Relaxed structures from a DFT study of an O vacancy near the interface of amorphous HfO2 on amorphous In3GaZn2O8

They can include metastable forms and reference structures, such as a clean host or a free molecule. Learned potentials proposed many of the starting structures, and made any amorphous part.

A periodic cell (Ga10Hf40In30O159Zn20, charge +1, net moment 1 μB), relaxed in r2SCAN:
259
Lattice="11 0 0 0 11 0 0 0 26.6804" pbc="T T T"
O 4.365 5.738 0.332
In 1.727 9.261 0.292
O 5.083 0.004 0.509
Ga 0.839 4.092 0.743
O 3.481 8.264 0.721
O 10.5 5.394 0.908
In 9.625 1.842 0.958
Zn 5.079 1.874 1.085
O 0.397 7.79 1.131
O 7.008 5.293 1.425
Zn 6.897 7.379 1.431
O 7.418 9.672 1.485
O 8.845 7.344 1.576
In 9.609 9.392 1.801
O 0.58 2.621 1.909
O 0.693 10.222 1.91
In 1.872 0.964 2.008
O 1.94 5.061 1.979
In 4.864 9.508 1.966
In 3.658 6.504 2.11
Zn 7.223 0.415 2.325
In 8.882 5.263 2.345
O 3.573 2.162 2.413
Ga 0.732 6.461 2.413
O 9.235 0.411 2.481
O 6.428 2.272 2.511
Zn 5.929 4.118 2.465
O 9.141 3.199 2.761
O 5.384 7.608 2.76
O 3.124 10.411 2.928
Zn 3.027 3.8 3.295
O 2.116 7.349 3.29
O 4.598 5.02 3.466
O 5.774 10.704 3.553
O 10.503 5.923 3.667
In 1.532 9.254 3.714
Zn 4.239 0.862 3.83
O 10.256 9.085 3.891
Zn 7.752 2.446 3.974
In 10.987 3.387 3.987
O 7.88 5.619 4.238
O 0.687 1.274 4.253
In 9.939 0.125 4.517
In 5.759 6.58 4.666
In 9.231 7.373 4.68
O 1.849 3.945 4.784
O 7.996 0.688 4.939
O 7.274 8.093 4.877
In 6.63 9.939 5.334
O 3.482 1.347 5.481
O 9.772 3.643 5.638
O 7.032 3.097 5.676
O 3.826 6.911 5.675
O 1.842 9.302 5.766
Ga 8.069 4.652 5.858
In 1.526 1.169 6.228
In 2.594 5.266 6.215
O 4.735 9.708 6.34
O 6.301 5.509 6.366
O 10.651 0.043 6.516
Ga 3.347 8.466 6.529
O 9.888 7.939 6.56
Ga 4.241 0.415 6.892
Zn 5.478 3.59 6.865
In 7.615 1.432 6.952
Zn 0.309 9.173 6.977
O 7.457 10.358 7.213
O 5.552 1.571 7.41
O 8.807 5.315 7.445
O 3.803 4.228 7.498
O 0.994 5.53 7.464
In 10.557 3.976 7.664
O 2.718 0.308 7.896
O 0.832 2.258 7.922
Ga 9.132 7.052 7.942
O 9.057 2.321 8.091
Zn 6.348 6.064 8.173
O 2.832 8.089 8.267
In 10.293 0.574 8.56
O 6.317 4.081 8.8
O 7.523 7.554 8.754
O 0.48 9.76 8.86
Zn 1.453 6.719 8.961
In 7.012 9.674 9.098
Zn 2.124 1.933 9.341
O 10.4 7.014 9.289
Zn 5.398 1.304 9.411
In 4.298 4.46 9.547
In 2.623 9.797 9.511
O 4.956 10.372 9.604
O 7.263 1.191 9.721
O 9.038 10.021 9.74
In 7.989 3.344 9.759
O 10.018 4.237 9.797
O 5.256 6.432 9.821
O 3.972 2.44 9.882
O 2.634 5.643 10.227
Ga 10.497 8.79 10.249
O 10.41 1.191 10.521
O 2.3 0.45 10.735
O 1.332 8.016 10.7
Ga 9.778 5.897 10.782
In 6.992 7.057 10.998
In 3.741 7.202 11.089
O 1.635 2.951 11.193
O 7.981 5.246 11.183
O 6.644 9.094 11.184
In 8.51 0.547 11.261
O 9.15 7.647 11.334
In 10.584 3.028 11.567
O 3.534 9.155 11.618
Ga 5.141 10.125 11.568
Zn 0.745 0.374 11.831
O 8.476 2.679 11.781
In 3.549 1.913 11.918
O 4.049 4.064 12.088
In 2.023 4.785 12.093
O 10.789 9.684 12.077
O 10.854 5.224 12.179
O 5.427 0.891 12.252
O 5.376 6.752 12.54
In 1.327 8.337 12.775
Zn 8.012 4.194 12.912
In 9.117 8.781 13.099
O 8.079 10.7 13.08
O 10.8 1.505 13.154
O 2.572 6.587 13.186
Ga 4.971 5.092 13.262
O 2.607 0.987 13.563
O 5.208 9.849 13.68
O 6.372 4.09 13.851
O 10.697 7.487 13.871
O 1.249 3.933 13.959
Zn 5.851 8.038 13.975
O 7.705 7.705 14.081
Hf 6.354 0.427 14.213
Zn 3.368 10.346 14.293
O 9.166 4.597 14.419
Hf 10.959 5.572 14.362
Hf 1.167 2.035 14.646
Zn 9.765 0.727 14.67
O 2.21 8.769 14.669
O 4.28 5.282 14.999
O 5.199 1.926 15.151
Hf 3.114 6.985 15.321
O 8.065 0.548 15.409
O 0.457 10.959 15.388
Zn 8.267 6.696 15.556
O 10.468 2.49 15.684
O 4.878 7.955 15.672
Hf 5.75 3.909 15.808
O 1.466 5.929 15.822
O 2.448 2.254 16.222
O 9.992 5.954 16.25
O 5.873 10.73 16.17
O 3.135 10.651 16.267
O 7.446 2.862 16.443
Hf 9.227 3.864 16.433
O 6.919 5.458 16.395
Hf 1.353 9.745 16.648
Hf 4.346 1.113 16.855
O 7.646 7.939 17.052
Hf 5.814 8.91 17.183
Hf 7.8 0.967 17.338
O 2.463 7.793 17.293
O 10.752 8.335 17.341
O 4.483 3.478 17.373
Hf 0.585 6.496 17.606
O 0.358 4.233 17.668
O 9.466 10.73 17.679
Hf 2.153 3.257 17.84
O 9.307 2.154 18.196
O 8.71 4.712 18.209
O 5.952 1.287 18.303
Hf 7.101 6.03 18.346
O 5.313 7.385 18.441
Hf 9.01 8.852 18.355
O 4.488 9.902 18.503
O 7.217 10.031 18.525
O 1.301 10.664 18.463
O 3.405 1.8 18.663
O 0.966 2.144 19.075
Hf 10.528 0.603 19.203
O 6.014 4.784 19.299
Hf 10.147 3.725 19.417
Hf 3.609 8.151 19.377
Hf 5.256 2.981 19.457
O 10.736 5.911 19.507
O 8.358 7.211 19.5
O 1.511 7.738 19.76
O 10.026 9.504 19.993
Hf 5.893 10.668 20.037
Hf 2.519 0.671 20.105
O 6.867 2.45 20.493
O 3.58 6.442 20.542
O 4.545 1.032 20.734
O 9.886 1.986 20.671
O 8.776 4.509 20.722
Hf 1.507 5.846 20.737
O 2.726 9.719 20.745
O 5.06 8.996 20.895
O 0.644 0.203 21.001
O 0.571 4.011 21.02
O 4.306 3.674 21.133
Hf 9.296 6.367 21.144
Hf 0.698 9.109 21.203
O 7.311 10.64 21.393
O 2.318 1.924 21.723
O 0.105 6.991 21.901
Hf 7.524 3.5 21.983
Hf 0.338 2.15 22.096
O 8.04 7.624 22.101
Hf 4.403 5.49 22.202
O 6.42 5.215 22.356
O 2.277 5.696 22.584
Hf 3.902 9.148 22.611
Hf 4.174 2.151 22.662
Hf 8.208 9.537 22.684
O 1.962 8.588 22.829
O 10.231 9.41 22.8
O 4.205 0.044 23.12
O 8.86 5.37 23.076
O 6.212 2.376 23.236
O 4.774 7.357 23.239
O 8.929 2.615 23.26
O 4.043 4.068 23.614
O 0.61 0.688 23.726
O 0.461 3.27 23.81
Hf 7.264 6.592 23.803
Hf 1.361 6.914 23.894
O 8.625 10.93 24.25
O 7.254 8.657 24.266
Hf 9.742 4.212 24.54
O 3.232 1.852 24.564
Hf 7.539 1.714 24.672
Hf 10.513 10.263 24.704
O 6.14 0.208 24.919
O 10.927 5.926 24.91
O 3.769 9.201 24.851
O 5.756 5.798 24.987
O 2.8 6.322 25.096
Hf 4.134 0.128 25.272
Hf 1.188 1.902 25.279
O 0.598 8.524 25.254
O 8.051 3.525 25.468
O 8.399 6.276 25.489
Hf 3.875 4.314 25.598
Hf 4.501 7.386 25.605
Hf 7.277 9.912 26.094
O 10.854 0.576 26.206
O 10.607 3.128 26.191
O 9.285 9.159 26.215
O 5.304 3.142 26.345
O 2.178 3.521 26.283
Zn 6.768 4.689 26.302
Hf 10.014 7.12 26.37
O 2.392 0.317 26.509
O 7.943 0.977 26.627
O 6.05 8.294 26.57

A periodic cell (Ga10Hf40In30O159Zn20, charge +2), relaxed in r2SCAN:
259
Lattice="11 0 0 0 11 0 0 0 26.6804" pbc="T T T"
O 4.3 5.72 0.312
In 1.695 9.238 0.261
O 5.053 10.984 0.493
Ga 0.806 4.068 0.729
O 3.448 8.245 0.707
In 9.594 1.817 0.947
O 10.469 5.369 0.883
Zn 5.05 1.853 1.076
O 0.378 7.761 1.113
O 6.968 5.275 1.419
Zn 6.873 7.362 1.419
O 7.383 9.645 1.475
O 8.822 7.322 1.579
In 9.585 9.366 1.783
O 0.552 2.596 1.895
O 0.668 10.192 1.891
In 1.843 0.936 2.002
O 1.91 5.037 1.962
In 4.835 9.492 1.953
In 3.628 6.49 2.1
Zn 7.188 0.392 2.313
In 8.852 5.233 2.321
O 3.549 2.128 2.407
Ga 0.704 6.437 2.4
O 9.201 0.383 2.46
O 6.4 2.256 2.503
Zn 5.898 4.103 2.473
O 5.353 7.591 2.749
O 9.112 3.171 2.753
O 3.099 10.388 2.922
Zn 2.999 3.777 3.246
O 2.086 7.315 3.296
O 4.563 5.01 3.474
O 5.741 10.687 3.548
O 10.474 5.888 3.646
In 1.51 9.228 3.695
Zn 4.202 0.838 3.84
O 10.237 9.071 3.887
Zn 7.714 2.429 3.97
In 10.969 3.363 3.966
O 0.68 1.243 4.229
O 7.853 5.597 4.225
In 9.909 0.125 4.483
In 9.193 7.354 4.629
In 5.732 6.575 4.661
O 1.842 3.9 4.755
O 7.966 0.675 4.929
O 7.246 8.083 4.87
In 6.599 9.93 5.325
O 3.47 1.3 5.51
O 9.754 3.616 5.619
O 7.019 3.08 5.69
O 3.804 6.921 5.699
Ga 8.054 4.631 5.842
O 1.83 9.329 5.755
In 2.615 5.226 6.144
In 1.512 1.094 6.212
O 6.292 5.503 6.361
O 4.726 9.684 6.391
O 10.597 0.059 6.489
O 9.875 7.862 6.525
Ga 3.31 8.471 6.558
Ga 4.234 0.393 6.94
Zn 5.469 3.582 6.898
Zn 0.23 9.175 6.868
In 7.621 1.414 6.954
O 7.462 10.336 7.195
O 5.55 1.569 7.406
O 0.983 5.469 7.368
O 3.797 4.27 7.525
O 8.787 5.24 7.465
In 10.559 3.925 7.627
O 2.702 0.29 7.937
O 0.829 2.214 7.923
Ga 9.155 6.969 7.914
O 9.076 2.301 8.102
Zn 6.341 6.056 8.163
O 2.77 8.098 8.308
In 10.325 0.592 8.575
O 0.426 9.74 8.735
O 6.302 4.094 8.829
Zn 1.483 6.651 8.798
O 7.572 7.516 8.761
In 6.985 9.648 9.057
Zn 2.136 1.929 9.334
O 10.475 6.97 9.257
Zn 5.405 1.345 9.408
In 4.264 4.501 9.578
In 2.518 9.81 9.566
O 4.98 10.41 9.566
O 7.272 1.227 9.674
In 8.006 3.382 9.738
O 9.02 10.025 9.737
O 10.058 4.23 9.791
O 5.253 6.437 9.816
O 3.966 2.465 9.872
Ga 10.408 8.753 10.062
O 2.565 5.811 10.259
O 10.449 1.084 10.619
O 2.252 0.484 10.785
Ga 9.844 5.885 10.804
O 1.05 8.509 10.931
In 7.019 7.043 10.965
In 3.807 7.244 11.143
O 6.617 9.059 11.128
In 8.462 0.572 11.222
O 1.67 3.021 11.167
O 8.052 5.28 11.204
O 9.232 7.698 11.3
Ga 5.148 10.151 11.508
In 10.623 3.007 11.55
O 3.542 9.193 11.554
O 8.501 2.687 11.739
In 3.539 1.954 11.907
Zn 0.754 0.343 11.978
O 4.058 4.154 12.023
In 2.016 4.856 12.104
O 5.412 0.905 12.212
O 10.863 5.196 12.224
O 5.419 6.787 12.532
Zn 8.13 4.186 12.928
In 1.194 8.374 12.967
O 10.754 10 13.039
O 7.99 10.636 12.971
In 9.08 8.713 13.108
Ga 5.028 5.116 13.223
O 2.594 6.697 13.206
O 10.816 1.74 13.312
O 2.587 1.033 13.574
O 5.222 9.872 13.675
O 6.44 4.116 13.754
O 10.629 7.339 13.948
O 1.396 3.997 13.977
Zn 5.883 8.064 13.977
O 7.711 7.609 14.089
Hf 6.421 0.433 14.161
Zn 3.414 10.393 14.306
Zn 9.906 0.318 14.371
O 9.294 4.378 14.49
Hf 0.015 5.463 14.507
Hf 1.273 2.103 14.726
O 2.191 8.845 14.767
O 5.272 1.932 15.049
O 4.353 5.323 14.97
O 8.244 0.53 15.285
Hf 3.153 7.006 15.313
O 0.523 0.293 15.607
Zn 8.387 6.723 15.608
Hf 5.836 3.901 15.722
O 4.89 8.002 15.658
O 1.528 5.98 15.918
O 2.74 2.344 16.104
O 6.028 10.789 16.166
O 7.476 2.761 16.334
O 3.223 10.709 16.278
O 0.23 3.306 16.425
O 7.078 5.376 16.382
O 10.053 5.891 16.387
Hf 9.172 3.839 16.522
Hf 1.423 9.857 16.657
Hf 4.42 1.231 16.826
O 7.647 7.942 17.02
Hf 7.789 0.872 17.219
Hf 5.813 8.948 17.184
O 4.785 3.402 17.345
O 2.546 7.891 17.331
O 10.817 8.431 17.31
Hf 1.931 3.228 17.705
Hf 0.731 6.659 17.703
O 9.452 10.71 17.654
O 9.291 2.144 18.097
O 8.688 4.645 18.243
O 5.97 1.26 18.323
Hf 7.054 6.05 18.34
Hf 9.014 8.829 18.329
O 5.342 7.375 18.409
O 4.516 9.89 18.501
O 7.23 9.993 18.523
O 1.32 10.765 18.462
O 3.303 1.903 18.612
O 1.957 5.035 18.573
O 0.759 2.281 19.007
Hf 10.491 0.588 19.177
Hf 5.241 3.003 19.428
O 6.023 4.818 19.358
O 10.676 5.776 19.422
Hf 3.61 8.141 19.36
Hf 9.965 3.638 19.548
O 8.359 7.181 19.466
O 1.448 7.668 19.657
O 10.028 9.492 19.951
Hf 5.901 10.696 20.023
Hf 2.519 0.68 20.081
O 6.82 2.44 20.505
O 3.566 6.475 20.532
Hf 1.482 5.709 20.604
O 4.498 1.032 20.691
O 9.779 1.892 20.673
O 2.687 9.686 20.68
O 8.659 4.488 20.759
O 5.051 9.021 20.89
O 0.633 0.199 20.957
O 4.274 3.677 21.116
O 0.408 3.966 21.087
Hf 9.261 6.343 21.156
Hf 0.678 9.071 21.172
O 7.314 10.646 21.38
O 2.261 1.938 21.69
O 0.084 6.966 21.798
Hf 7.416 3.476 22.031
Hf 0.276 2.094 22.112
O 8.008 7.606 22.076
Hf 4.355 5.49 22.185
O 6.369 5.207 22.387
O 2.221 5.633 22.494
Hf 4.114 2.153 22.648
Hf 3.881 9.132 22.591
Hf 8.186 9.521 22.667
O 1.94 8.547 22.784
O 10.212 9.389 22.761
O 4.155 0.038 23.091
O 8.833 5.368 23.075
O 8.883 2.597 23.245
O 4.746 7.348 23.228
O 6.147 2.341 23.256
O 4 4.057 23.597
O 0.594 0.646 23.713
O 0.423 3.22 23.813
Hf 7.232 6.579 23.809
Hf 1.335 6.853 23.82
O 8.608 10.907 24.231
O 7.24 8.636 24.252
Hf 9.709 4.184 24.529
O 3.196 1.839 24.551
Hf 7.508 1.676 24.675
Hf 10.489 10.224 24.69
O 3.737 9.188 24.831
O 6.114 0.166 24.899
O 10.905 5.895 24.875
O 5.728 5.787 24.992
O 2.776 6.288 25.027
O 0.568 8.484 25.222
Hf 4.106 0.112 25.252
Hf 1.158 1.87 25.278
O 8.012 3.501 25.452
O 8.376 6.252 25.488
Hf 3.838 4.287 25.582
Hf 4.458 7.366 25.593
Hf 7.248 9.876 26.084
O 10.82 0.538 26.189
O 10.568 3.097 26.183
O 9.259 9.13 26.204
O 5.27 3.12 26.333
O 2.141 3.494 26.27
Zn 6.731 4.661 26.297
Hf 10.004 7.09 26.345
O 2.364 0.294 26.492
O 7.911 0.948 26.616
O 6.02 8.265 26.55

A periodic cell (Ga10Hf40In30O159Zn20), relaxed in r2SCAN:
259
Lattice="11 0 0 0 11 0 0 0 26.6804" pbc="T T T"
O 4.276 5.692 0.292
In 1.7 9.246 0.29
O 5.035 10.954 0.474
Ga 0.794 4.056 0.735
O 3.455 8.226 0.692
O 10.452 5.349 0.849
In 9.579 1.801 0.955
Zn 5.027 1.827 1.069
O 0.394 7.729 1.093
O 6.945 5.257 1.41
Zn 6.874 7.362 1.417
O 8.825 7.307 1.526
O 7.392 9.63 1.457
In 9.603 9.343 1.807
O 0.507 2.587 1.872
O 0.686 10.164 1.914
O 1.896 5 1.997
In 4.817 9.48 1.971
In 3.643 6.447 2.102
In 1.778 0.94 2.172
In 8.841 5.241 2.307
Zn 7.218 0.339 2.379
O 3.517 2.134 2.389
Ga 0.721 6.435 2.407
O 9.221 0.359 2.471
O 6.354 2.195 2.523
Zn 5.914 4.063 2.496
O 9.076 3.172 2.731
O 5.362 7.57 2.734
O 3.11 10.379 2.967
Zn 2.993 3.752 3.338
O 2.115 7.299 3.287
O 4.56 4.979 3.473
O 10.494 5.841 3.642
O 5.771 10.63 3.564
Zn 4.295 0.871 3.78
In 1.555 9.195 3.798
O 10.27 9.029 3.892
Zn 7.727 2.396 3.959
In 10.927 3.428 3.961
O 0.688 1.28 4.199
O 7.86 5.59 4.209
In 9.966 0.083 4.53
In 5.75 6.549 4.66
In 9.233 7.336 4.703
O 8.01 0.649 4.932
O 1.826 3.795 4.879
O 7.263 8.045 4.908
O 3.531 1.381 5.424
In 6.644 9.9 5.369
O 7.032 3.059 5.663
O 9.756 3.649 5.659
Ga 8.053 4.631 5.837
O 3.863 6.864 5.754
O 1.887 9.14 5.86
In 1.557 1.438 6.172
In 2.604 5.221 6.224
O 6.288 5.447 6.353
O 4.749 9.697 6.41
O 10.752 0.123 6.52
O 9.884 7.999 6.567
Ga 3.413 8.406 6.633
Ga 4.247 0.436 6.832
Zn 5.472 3.553 6.848
In 7.653 1.42 6.94
Zn 0.313 9.232 6.974
O 7.508 10.346 7.232
O 5.579 1.543 7.418
O 8.779 5.363 7.43
O 0.986 5.564 7.438
O 3.783 4.143 7.514
In 10.525 4.025 7.672
O 2.729 0.45 7.856
Ga 9.135 7.101 7.939
O 0.84 2.35 7.962
O 9.06 2.321 8.135
Zn 6.463 6.029 8.14
O 2.981 8.094 8.469
In 10.374 0.622 8.571
O 6.354 4.054 8.802
O 7.54 7.581 8.785
O 0.552 9.774 8.89
Zn 1.391 6.687 8.963
In 7.058 9.711 9.124
O 10.398 7.02 9.285
Zn 5.403 1.288 9.392
Zn 2.147 2.072 9.371
In 2.655 10.003 9.423
In 4.349 4.461 9.534
O 7.261 1.107 9.748
O 4.909 10.36 9.654
In 7.999 3.324 9.79
O 10.022 4.258 9.818
O 5.328 6.409 9.752
O 9.116 10.018 9.765
O 4.024 2.456 9.923
O 2.673 5.658 10.191
Ga 10.548 8.786 10.267
O 10.468 1.2 10.572
In 3.727 7.426 10.584
O 2.333 0.526 10.778
Ga 9.8 5.91 10.807
O 1.274 7.919 10.767
In 6.987 7.072 11.008
O 1.665 3.014 11.198
O 8.004 5.272 11.227
O 6.657 9.129 11.204
In 8.559 0.523 11.252
O 9.187 7.665 11.334
In 10.616 3.067 11.587
Ga 5.119 10.12 11.601
O 3.502 9.134 11.708
O 8.497 2.661 11.798
Zn 0.784 0.402 11.877
In 3.588 1.969 11.949
O 4.054 4.095 12.131
In 2.059 4.871 12.07
O 10.874 5.231 12.218
O 10.857 9.715 12.206
O 5.455 0.897 12.276
O 5.306 6.829 12.478
In 1.381 8.316 12.808
Zn 8.12 4.219 12.938
In 9.167 8.683 13.123
O 8.224 10.667 13.116
Ga 5.02 5.175 13.213
O 10.816 1.62 13.256
O 2.298 6.49 13.476
O 2.612 1.015 13.587
O 5.258 9.877 13.714
O 6.438 4.178 13.79
Zn 5.85 8.026 13.945
O 1.317 3.906 13.951
O 10.702 7.459 13.981
O 7.706 7.64 14.085
Hf 6.406 0.474 14.184
Zn 3.42 10.348 14.303
Zn 9.755 0.444 14.369
O 9.344 4.431 14.464
Hf 0.106 5.544 14.459
Hf 1.264 2.055 14.693
O 2.189 8.831 14.735
O 4.355 5.351 14.993
O 5.275 1.955 15.069
O 8.16 0.711 15.341
Hf 3.11 6.975 15.359
O 0.415 0.173 15.476
Zn 8.387 6.744 15.588
Hf 5.813 3.945 15.738
O 4.86 8.011 15.651
O 1.542 5.872 16.021
O 2.693 2.322 16.094
O 5.988 10.803 16.178
O 10.069 5.925 16.35
O 3.166 10.722 16.268
O 7.444 2.856 16.425
O 7.045 5.441 16.375
O 0.192 3.248 16.456
Hf 9.191 3.884 16.477
Hf 1.379 9.832 16.616
Hf 4.379 1.234 16.822
O 7.632 7.97 17.016
Hf 5.789 8.953 17.16
Hf 7.746 0.941 17.276
O 4.706 3.419 17.335
O 2.492 7.905 17.323
O 10.782 8.435 17.317
O 9.412 10.737 17.643
Hf 1.909 3.24 17.691
Hf 0.692 6.658 17.723
O 9.257 2.154 18.141
O 8.714 4.688 18.203
O 5.921 1.281 18.328
Hf 7.055 6.072 18.328
Hf 8.984 8.858 18.327
O 5.325 7.39 18.406
O 1.274 10.783 18.415
O 4.489 9.899 18.484
O 7.199 10.02 18.535
O 3.27 1.901 18.598
O 1.932 5.026 18.611
O 0.751 2.29 19.018
Hf 10.466 0.6 19.171
O 6.009 4.825 19.311
Hf 5.206 3.025 19.418
O 10.658 5.79 19.427
Hf 3.592 8.155 19.359
Hf 9.95 3.65 19.537
O 8.354 7.202 19.463
O 1.429 7.673 19.66
O 10.004 9.515 19.948
Hf 5.864 10.699 20.021
Hf 2.483 0.696 20.07
O 6.789 2.46 20.495
O 3.555 6.49 20.528
Hf 1.468 5.712 20.61
O 4.465 1.041 20.68
O 9.759 1.906 20.677
O 8.614 4.5 20.712
O 2.66 9.702 20.656
O 0.61 0.205 20.947
O 5.021 9.021 20.873
O 4.238 3.691 21.095
O 0.37 3.984 21.095
Hf 9.252 6.338 21.154
Hf 0.659 9.078 21.167
O 7.272 10.64 21.386
O 2.237 1.946 21.684
O 0.071 6.971 21.797
Hf 7.42 3.474 22.028
Hf 0.249 2.101 22.124
O 8 7.601 22.065
Hf 4.345 5.498 22.181
O 6.358 5.196 22.372
O 2.213 5.638 22.489
Hf 4.098 2.156 22.636
Hf 3.869 9.127 22.593
O 10.207 9.383 22.748
Hf 8.178 9.518 22.659
O 1.933 8.552 22.767
O 8.82 5.342 23.044
O 4.129 0.039 23.073
O 6.139 2.335 23.23
O 8.892 2.585 23.231
O 4.753 7.343 23.2
O 3.995 4.058 23.578
O 0.576 0.649 23.707
O 0.424 3.223 23.809
Hf 7.225 6.569 23.804
Hf 1.326 6.86 23.823
O 7.238 8.63 24.231
O 8.608 10.903 24.207
O 3.2 1.854 24.54
Hf 9.706 4.177 24.533
Hf 7.501 1.661 24.662
Hf 10.485 10.21 24.694
O 3.761 9.172 24.8
O 6.11 0.156 24.879
O 10.9 5.888 24.852
O 5.723 5.776 24.981
O 2.775 6.284 25.002
Hf 4.092 0.104 25.24
O 0.572 8.474 25.213
Hf 1.15 1.845 25.294
O 7.981 3.504 25.41
O 8.385 6.236 25.451
Hf 3.823 4.26 25.568
Hf 4.454 7.353 25.601
Hf 7.244 9.871 26.082
O 10.803 0.514 26.186
O 10.544 3.07 26.158
O 9.252 9.116 26.174
O 5.254 3.091 26.312
O 2.115 3.5 26.252
Zn 6.705 4.636 26.299
Hf 10.004 7.086 26.335
O 2.344 0.262 26.412
O 6.037 8.238 26.518
O 7.908 0.942 26.585
